Relaxed structures: Fm-3m Pt(111) on I4/mmm WSi2(101)

12 cells of Pt(111) on 6 of WSi2(101), with [01-1] along [10-1]; the film is strained by +0.9% and −0.3% in the plane and −0.3% along its normal. The learned potential PET-MAD placed the film on the substrate, for up to three pairs of terminations. DFT then relaxed up to 6 Å on each side of the interface, with the rest of the substrate held and the rest of the film rigid, and the same atoms of each slab alone.

The interface (Pt72Si48W24), relaxed in r2SCAN+rVV10:
144
Lattice="0 8.4275 0 -9.6108 0 0 0 0 38.4" pbc="T T F"
Si -8.005 3.053 7.295
Si -4.802 3.053 7.295
Si -1.598 3.053 7.295
Si -9.607 7.267 7.295
Si -6.404 7.267 7.295
Si -3.2 7.267 7.295
W -8.007 0.613 8.239
W -4.803 0.613 8.239
W -1.599 0.613 8.239
W -9.608 4.827 8.239
W -6.405 4.827 8.239
W -3.201 4.827 8.239
Si -9.608 2.4 9.136
Si -6.405 2.4 9.136
Si -3.201 2.4 9.136
Si -8.006 6.614 9.136
Si -4.803 6.614 9.136
Si -1.599 6.614 9.136
Si -8.007 4.21 10.127
Si -4.804 4.21 10.127
Si -1.6 4.21 10.127
Si -9.609 8.424 10.127
Si -6.405 8.424 10.127
Si -3.202 8.424 10.127
W -8.009 1.793 11.158
W -4.805 1.793 11.158
W -1.602 1.793 11.158
W -6.407 6.007 11.158
W -3.203 6.007 11.158
W 0 6.007 11.158
Si -6.406 3.591 12.118
Si -3.203 3.591 12.118
Si 0.001 3.591 12.118
Si -8.008 7.804 12.118
Si -4.805 7.804 12.118
Si -1.601 7.804 12.118
Si -6.396 1.193 13.106
Si -3.203 1.187 13.118
Si -0.011 1.192 13.107
Si -8.01 5.403 13.1
Si -4.792 5.402 13.118
Si -1.615 5.401 13.118
W -8.01 2.987 14.06
W -4.793 2.999 14.109
W -1.614 2.999 14.11
W -6.386 7.211 14.071
W -3.204 7.198 14.12
W -0.022 7.211 14.071
Si -8.011 0.59 15.056
Si -4.787 0.577 15.114
Si -1.621 0.577 15.116
Si -6.385 4.794 15.075
Si -0.026 4.793 15.08
Si -3.205 4.781 15.16
Si -8.012 6.587 15.965
Si -6.383 2.379 16.071
Si -0.027 2.378 16.075
Si -4.828 6.596 16.142
Si -1.579 6.596 16.141
Si -3.204 2.412 16.163
W -8.009 4.166 16.872
W -9.56 8.362 16.978
W -6.46 8.364 16.973
W -3.207 8.397 17.029
W -4.868 4.165 17.136
W -1.547 4.164 17.141
Si -8.006 1.77 17.795
Si -9.381 5.975 17.929
Si -6.639 5.978 17.914
Si -4.902 1.678 18.001
Si -1.51 1.672 18.005
Si -3.199 5.975 17.951
Pt -8.012 7.32 19.486
Pt -3.23 4.262 19.579
Pt -3.211 1.565 19.72
Pt -5.688 3.081 19.724
Pt -0.773 3.074 19.739
Pt -8.04 4.474 19.68
Pt -5.662 0.213 19.761
Pt -0.761 0.194 19.763
Pt -3.231 7.314 19.804
Pt -5.513 5.83 19.868
Pt -0.956 5.828 19.855
Pt -8.036 1.677 20.027
Pt -3.988 3.05 22.017
Pt -8.81 5.879 22.044
Pt -6.415 7.243 22.048
Pt -8.806 0.188 22.124
Pt -4.021 0.241 22.112
Pt -1.592 1.643 22.082
Pt -6.375 1.661 22.143
Pt -8.842 3.111 22.13
Pt -6.42 4.438 22.09
Pt -1.643 4.44 22.095
Pt -3.985 5.856 22.114
Pt -1.604 7.275 22.11
Pt -7.191 0.233 24.344
Pt -2.402 3.049 24.344
Pt -4.799 4.445 24.339
Pt -0.011 4.471 24.349
Pt -7.209 5.862 24.334
Pt -2.39 0.248 24.351
Pt -9.602 1.649 24.354
Pt -4.786 1.662 24.357
Pt -7.213 3.058 24.358
Pt -2.402 5.864 24.367
Pt -9.605 7.26 24.36
Pt -4.804 7.263 24.351
Pt -5.616 0.244 26.587
Pt -0.81 0.244 26.587
Pt -8.019 1.649 26.587
Pt -3.213 1.649 26.587
Pt -5.616 3.053 26.587
Pt -0.81 3.053 26.587
Pt -8.019 4.458 26.587
Pt -3.213 4.458 26.587
Pt -5.616 5.862 26.587
Pt -0.81 5.862 26.587
Pt -8.019 7.267 26.587
Pt -3.213 7.267 26.587
Pt -8.815 0.244 28.828
Pt -4.01 0.244 28.828
Pt -6.412 1.649 28.828
Pt -1.607 1.649 28.828
Pt -8.815 3.053 28.828
Pt -4.01 3.053 28.828
Pt -6.412 4.458 28.828
Pt -1.607 4.458 28.828
Pt -8.815 5.862 28.828
Pt -4.01 5.862 28.828
Pt -6.412 7.267 28.828
Pt -1.607 7.267 28.828
Pt -7.211 0.247 31.109
Pt -2.405 0.247 31.109
Pt -4.808 1.652 31.109
Pt -0.003 1.652 31.109
Pt -7.211 3.056 31.109
Pt -2.405 3.056 31.109
Pt -4.808 4.461 31.109
Pt -0.003 4.461 31.109
Pt -7.211 5.865 31.109
Pt -2.405 5.865 31.109
Pt -4.808 7.27 31.109
Pt -0.003 7.27 31.109

The strained slab of Fm-3m Pt(111) alone (Pt72), relaxed in r2SCAN+rVV10:
72
Lattice="0 8.4275 0 -9.6108 0 0 0 0 25.6" pbc="T T F"
Pt -5.599 0.244 7.197
Pt -0.794 0.244 7.197
Pt -8.002 1.649 7.197
Pt -3.197 1.649 7.197
Pt -5.599 3.053 7.197
Pt -0.794 3.053 7.197
Pt -8.002 4.458 7.197
Pt -3.196 4.458 7.197
Pt -5.599 5.863 7.197
Pt -0.794 5.863 7.197
Pt -8.002 7.267 7.197
Pt -3.196 7.267 7.197
Pt -8.8 0.238 9.468
Pt -3.994 0.238 9.468
Pt -6.397 1.642 9.467
Pt -1.591 1.642 9.468
Pt -8.799 3.047 9.468
Pt -3.994 3.047 9.468
Pt -6.397 4.451 9.468
Pt -1.591 4.451 9.468
Pt -8.8 5.856 9.468
Pt -3.994 5.856 9.467
Pt -6.397 7.261 9.468
Pt -1.591 7.261 9.468
Pt -7.196 0.233 11.693
Pt -2.391 0.233 11.693
Pt -9.599 1.638 11.693
Pt -4.793 1.638 11.693
Pt -7.196 3.042 11.693
Pt -2.391 3.042 11.693
Pt -9.599 4.447 11.693
Pt -4.793 4.447 11.693
Pt -7.196 5.851 11.693
Pt -2.391 5.852 11.693
Pt -9.599 7.256 11.693
Pt -4.793 7.256 11.693
Pt -5.602 0.231 13.92
Pt -0.796 0.231 13.92
Pt -8.004 1.635 13.92
Pt -3.199 1.635 13.92
Pt -5.602 3.04 13.92
Pt -0.796 3.04 13.92
Pt -8.004 4.445 13.92
Pt -3.199 4.445 13.92
Pt -5.602 5.849 13.92
Pt -0.796 5.849 13.92
Pt -8.004 7.254 13.92
Pt -3.199 7.254 13.92
Pt -8.801 0.231 16.161
Pt -3.995 0.231 16.161
Pt -6.398 1.635 16.161
Pt -1.593 1.635 16.161
Pt -8.801 3.04 16.161
Pt -3.995 3.04 16.161
Pt -6.398 4.445 16.161
Pt -1.593 4.445 16.161
Pt -8.801 5.849 16.161
Pt -3.995 5.849 16.161
Pt -6.398 7.254 16.161
Pt -1.593 7.254 16.161
Pt -7.197 0.234 18.441
Pt -2.391 0.234 18.441
Pt -9.599 1.639 18.441
Pt -4.794 1.639 18.441
Pt -7.197 3.043 18.441
Pt -2.391 3.043 18.441
Pt -9.599 4.448 18.441
Pt -4.794 4.448 18.441
Pt -7.197 5.852 18.441
Pt -2.391 5.852 18.441
Pt -9.599 7.257 18.441
Pt -4.794 7.257 18.441
